Relaxed surfaces of Al2O3 (C2/m)

Miller indices refer to the conventional cell with roughly a = 11.8 Å, b = 2.9 Å, c = 5.6 Å, beta = 104.0°. A slab's termination, or an adsorbate's site, needn't be the most stable one. Unless it was free, the lattice is the bulk crystal's, which may come from another functional.

A (100) slab (12 Al and 18 O atoms), relaxed in r2SCAN:
30
Lattice="2.9096 0 0 0 5.6199 0 0 0 29.3498" pbc="T T F"
O 0 0.131 7.011
O 0 2.576 7.036
Al 1.455 1.349 7.267
Al 0 4.169 7.845
O 1.455 4.188 8.855
O 1.455 1.323 9.086
Al 0 1.361 10.052
Al 1.455 4.094 10.74
O 0 2.926 10.82
O 0 5.435 10.94
O 1.455 4.258 12.697
O 1.455 1.166 12.823
Al 0 5.598 12.876
Al 1.455 2.726 13.629
O 0 2.773 14.611
O 0 5.487 14.739
Al 1.455 5.534 15.72
O 1.455 1.473 16.527
Al 0 2.662 16.474
O 1.455 4.002 16.653
O 0 2.825 18.41
O 0 5.334 18.53
Al 1.455 4.165 18.609
Al 0 1.279 19.298
O 1.455 1.317 20.264
O 1.455 4.072 20.495
Al 0 4.091 21.505
Al 1.455 1.291 22.082
O 0 0.064 22.313
O 0 2.509 22.339
